Relaxed surfaces of La2OSeF2 (R-3m)

Miller indices refer to the conventional cell with roughly a = 4.1 Å, c = 44.2 Å. A slab's termination, or an adsorbate's site, needn't be the most stable one. Unless it was free, the lattice is the bulk crystal's, which may come from another functional.

A (10-14) slab (12 F, 12 La, 6 O and 6 Se atoms), relaxed in r2SCAN:
36
Lattice="4.1542 0 0 0 15.6293 0 0 0 26.8917" pbc="T T F"
F 0 1.679 7.792
La 2.077 2.106 8.948
Se 0 4.515 9.397
F 2.077 15.447 9.513
O 2.077 8.902 9.587
La 2.077 6.72 10.216
La 0 9.863 10.212
F 0 1.359 10.401
Se 2.077 12.315 10.489
La 0 14.635 10.984
O 0 7.614 11.091
F 2.077 2.649 11.259
F 2.077 15.24 12.11
La 0 3.172 12.397
O 0 10.107 12.59
Se 2.077 5.517 13.003
F 0 0.849 13.065
La 2.077 11.095 13.411
La 0 7.847 13.481
F 2.077 2.464 13.827
Se 0 13.425 13.888
O 2.077 8.835 14.302
La 2.077 0.141 14.495
F 0 3.702 14.782
F 0 0.663 15.632
O 2.077 11.328 15.8
La 2.077 4.307 15.908
Se 0 6.627 16.402
F 2.077 1.954 16.49
La 2.077 9.079 16.68
La 0 12.222 16.676
O 0 10.04 17.305
F 0 3.495 17.379
Se 2.077 14.427 17.495
La 0 1.206 17.943
F 2.077 1.633 19.1

A (10-17) slab (16 F, 16 La, 8 O and 8 Se atoms), relaxed in r2SCAN:
48
Lattice="4.1542 0 0 -2.0771 17.0802 0 0 0 27.7728" pbc="T T F"
F 0 13.312 8.054
F 2.077 15.254 8.147
O 2.077 5.549 8.625
Se 2.077 9.102 8.883
La 0 6.579 9.072
La 0 11.368 9.19
La 0 15.556 9.2
Se 0 1.151 9.299
La 2.077 3.452 9.6
F 2.077 12.252 9.898
O 0 4.546 10.313
F 0 13.581 10.682
F 2.077 15.257 10.838
O 0 7.274 11.386
F 0 16.634 11.462
La 2.077 8.372 12.095
Se 0 10.76 12.137
La 2.077 13.259 12.184
La 0 0.343 12.374
Se 2.077 2.812 12.532
La 0 5.181 12.595
F 0 13.917 13.207
O 2.077 6.318 13.305
F 2.077 15.346 13.669
F 0 17.046 14.104
O 2.077 8.994 14.468
F 0 1.395 14.566
La 0 10.131 15.178
Se 2.077 12.5 15.241
La 0 14.969 15.399
La 2.077 2.054 15.589
Se 0 4.552 15.636
La 2.077 6.94 15.678
F 2.077 15.758 16.311
O 0 8.038 16.386
F 2.077 0.055 16.935
F 0 1.731 17.09
O 0 10.766 17.46
F 2.077 3.06 17.875
La 2.077 11.86 18.173
Se 0 14.161 18.474
La 0 3.944 18.583
La 2.077 16.836 18.573
La 0 8.733 18.701
Se 2.077 6.21 18.89
O 2.077 9.763 19.148
F 2.077 0.058 19.626
F 0 2 19.719

A (0001) slab (4 F, 4 La, 2 O and 2 Se atoms), relaxed in r2SCAN:
12
Lattice="4.1542 0 0 -2.0771 3.5977 0 0 0 29.2036" pbc="T T F"
F 0 0 7.889
F 0 2.398 8.767
La 2.077 1.199 8.937
Se 0 0 11.063
La 0 2.398 13.108
O 2.077 1.199 13.729
O 0 2.398 15.475
La 2.077 1.199 16.095
Se 0 0 18.141
La 0 2.398 20.267
F 2.077 1.199 20.437
F 0 0 21.315

A (1 0 -1 10) slab (16 F, 16 La, 8 O and 8 Se atoms), relaxed in r2SCAN:
48
Lattice="4.1542 0 0 0 19.107 0 0 0 26.4716" pbc="T T F"
F 2.077 10.957 7.541
La 0 9.969 8.024
Se 2.077 7.741 8.098
O 2.077 4.252 8.491
La 0 5.326 8.749
F 0 12.201 8.88
F 2.077 14.53 9.144
F 0 16.287 9.161
Se 0 0.185 9.855
La 2.077 2.404 9.873
La 2.077 16.755 10.135
O 0 3.611 10.365
La 2.077 12.689 10.354
O 0 6.454 10.883
Se 0 9.994 10.896
F 0 13.443 11.258
La 2.077 7.646 11.355
F 2.077 14.895 11.772
F 0 16.623 11.856
F 2.077 18.109 12.201
La 0 4.621 12.482
Se 2.077 2.308 12.907
O 2.077 5.87 12.945
La 0 18.94 13.088
La 0 14.758 13.384
O 2.077 8.721 13.526
Se 2.077 12.283 13.565
La 0 9.97 13.989
F 2.077 15.589 14.271
F 0 17.075 14.615
F 2.077 18.803 14.7
La 2.077 6.945 15.117
F 0 1.148 15.213
Se 0 4.597 15.575
O 0 8.137 15.589
La 2.077 1.902 16.117
O 0 10.98 16.107
La 2.077 16.943 16.337
La 2.077 12.187 16.599
Se 0 14.406 16.617
F 2.077 0.061 17.327
F 0 17.411 17.311
F 0 2.39 17.591
La 0 9.265 17.722
O 2.077 10.339 17.981
La 0 4.622 18.448
Se 2.077 6.85 18.373
F 2.077 3.634 18.93
